Relaxed structures from a DFT study of Ca on Zn's site at the intrinsic stacking fault on (111) in ZnTe (F-43m)

They can include metastable forms and reference structures, such as a clean host or a free molecule. Learned potentials proposed many of the starting structures, and made any amorphous part.

A guest at one site (CaTe96Zn95), relaxed in r2SCAN:
192
Lattice="12.9704 -7.4884 0 0 14.9769 0 0 0 28.2747" pbc="T T T"
Ca -0.001 0.001 0.008
Te 6.485 -3.744 2.633
Te 10.81 -3.742 2.633
Te 4.326 -0.002 2.633
Te 8.647 0 2.64
Te 2.161 3.747 2.633
Te 6.486 3.744 2.633
Te 10.806 3.743 2.633
Te 0 7.488 2.633
Te 4.324 7.488 2.64
Te 8.645 7.486 2.633
Te 2.165 11.232 2.633
Te 0 0 2.964
Zn 8.647 -4.992 3.516
Zn 6.486 -1.249 3.521
Zn 10.809 -1.247 3.521
Zn 4.324 2.496 3.516
Zn 8.646 2.496 3.521
Zn 2.162 6.242 3.521
Zn 6.485 6.239 3.521
Zn 0 9.984 3.516
Zn 4.325 9.984 3.521
Zn 2.21 -1.276 3.6
Zn 0 2.552 3.599
Zn 10.761 6.213 3.599
Te 8.649 -4.993 6.163
Te 2.193 -1.266 6.232
Te 6.489 -1.252 6.169
Te 10.81 -1.242 6.169
Te 0 2.532 6.232
Te 4.321 2.495 6.163
Te 8.641 2.495 6.169
Te 2.16 6.247 6.169
Te 6.481 6.236 6.169
Te 10.777 6.223 6.232
Te 0 9.987 6.163
Te 4.329 9.983 6.169
Zn 8.653 -2.497 7.047
Zn 6.482 1.244 7.047
Zn 10.806 1.254 7.047
Zn 4.318 4.992 7.047
Zn 2.164 8.742 7.047
Zn 6.489 8.732 7.047
Zn 10.805 -6.238 7.06
Zn 4.351 -2.512 7.085
Zn 2.165 1.25 7.06
Zn 0 5.025 7.085
Zn 8.619 4.976 7.085
Zn 0 12.477 7.06
Te 10.806 -6.238 9.705
Te 4.335 -2.503 9.721
Te 8.649 -2.496 9.693
Te 6.483 1.247 9.693
Te 2.164 1.25 9.705
Te 10.808 1.251 9.693
Te 0 5.007 9.721
Te 4.321 4.992 9.693
Te 8.634 4.986 9.721
Te 2.162 8.739 9.693
Te 6.487 8.735 9.693
Te 0 12.479 9.705
Zn 6.497 -3.751 10.592
Zn 10.808 -3.741 10.585
Zn 0 0.001 10.583
Zn 4.326 0 10.585
Zn 8.647 0.001 10.578
Zn 2.162 3.747 10.585
Zn 6.473 3.738 10.592
Zn 10.807 3.743 10.585
Zn 0 7.503 10.592
Zn 4.323 7.489 10.578
Zn 8.644 7.489 10.585
Zn 2.163 11.231 10.585
Te 6.489 -3.746 13.243
Te 10.807 -3.743 13.238
Te 0 0.001 13.237
Te 4.324 0.002 13.238
Te 8.646 0.001 13.233
Te 2.163 3.745 13.238
Te 6.48 3.743 13.243
Te 10.809 3.744 13.238
Te -0.001 7.495 13.243
Te 4.323 7.489 13.233
Te 8.646 7.491 13.238
Te 2.16 11.232 13.238
Zn 10.808 -6.24 14.126
Zn 4.323 -2.495 14.118
Zn 8.648 -2.493 14.129
Zn 2.161 1.249 14.126
Zn 6.486 1.246 14.129
Zn 10.805 1.249 14.129
Zn -0.001 4.994 14.118
Zn 4.321 4.996 14.129
Zn 8.646 4.993 14.118
Zn 2.164 8.738 14.129
Zn 6.483 8.735 14.129
Zn -0.001 12.482 14.126
Te 10.809 -6.239 16.778
Te 4.319 -2.492 16.769
Te 8.646 -2.493 16.78
Te 2.161 1.249 16.778
Te 6.487 1.249 16.78
Te 10.807 1.248 16.78
Te 0 4.989 16.768
Te 4.324 4.995 16.78
Te 8.651 4.996 16.768
Te 2.163 8.736 16.78
Te 6.483 8.737 16.78
Te 0 12.482 16.778
Zn 6.478 -3.739 17.65
Zn 10.809 -3.743 17.658
Zn 0 0.001 17.663
Zn 4.324 0 17.658
Zn 8.647 0.001 17.668
Zn 2.161 3.746 17.658
Zn 6.492 3.75 17.65
Zn 10.808 3.746 17.658
Zn 0 7.481 17.65
Zn 4.324 7.49 17.669
Zn 8.647 7.489 17.658
Zn 2.162 11.234 17.658
Te 6.466 -3.733 20.29
Te 10.807 -3.745 20.299
Te 0 0.001 20.306
Te 4.323 0.003 20.3
Te 8.647 0.001 20.313
Te 2.163 3.743 20.3
Te 10.811 3.745 20.3
Te 6.504 3.756 20.29
Te 0 7.468 20.29
Te 4.324 7.489 20.313
Te 8.648 7.492 20.299
Te 2.159 11.233 20.3
Zn 8.626 -4.98 21.148
Zn 4.344 2.509 21.149
Zn 0 9.962 21.149
Zn 10.807 -1.254 21.188
Zn 2.163 -1.248 21.184
Zn 6.481 -1.242 21.188
Zn 0 2.498 21.184
Zn 8.654 2.499 21.188
Zn 2.164 6.235 21.188
Zn 6.49 6.246 21.188
Zn 10.808 6.241 21.184
Zn 4.317 9.987 21.188
Te 8.607 -4.969 23.783
Te 10.807 -1.259 23.835
Te 2.161 -1.247 23.83
Te 6.477 -1.241 23.835
Te 0 2.495 23.829
Te 4.365 2.52 23.783
Te 8.658 2.5 23.835
Te 2.164 6.23 23.835
Te 6.494 6.248 23.835
Te 10.81 6.241 23.829
Te 0 9.938 23.783
Te 4.313 9.989 23.835
Zn 10.763 -6.213 24.642
Zn 2.209 1.276 24.642
Zn 0 12.427 24.642
Zn 4.32 -2.493 24.723
Zn 8.637 -2.491 24.715
Zn 10.81 1.238 24.716
Zn 6.495 1.254 24.715
Zn 0 4.988 24.723
Zn 4.334 4.998 24.715
Zn 8.651 4.995 24.723
Zn 2.162 8.726 24.716
Zn 6.477 8.743 24.715
Te 10.566 -6.1 27.262
Te 2.403 1.387 27.262
Te 0 12.202 27.262
Te 4.316 -2.492 27.373
Te 8.606 -2.462 27.365
Te 10.8 1.196 27.365
Te 6.535 1.267 27.365
Te 0 4.983 27.373
Te 4.365 5.026 27.365
Te 8.655 4.997 27.373
Te 2.17 8.685 27.365
Te 6.436 8.755 27.365
Zn 6.474 -3.738 28.26
Zn 10.764 -3.676 28.256
Zn 4.405 0.005 28.256
Zn 8.647 0 28.269
Zn 10.773 3.672 28.256
Zn 2.207 3.811 28.256
Zn 6.497 3.751 28.261
Zn 0 7.475 28.26
Zn 4.323 7.489 28.269
Zn 8.566 7.493 28.256
Zn 2.198 11.161 28.256
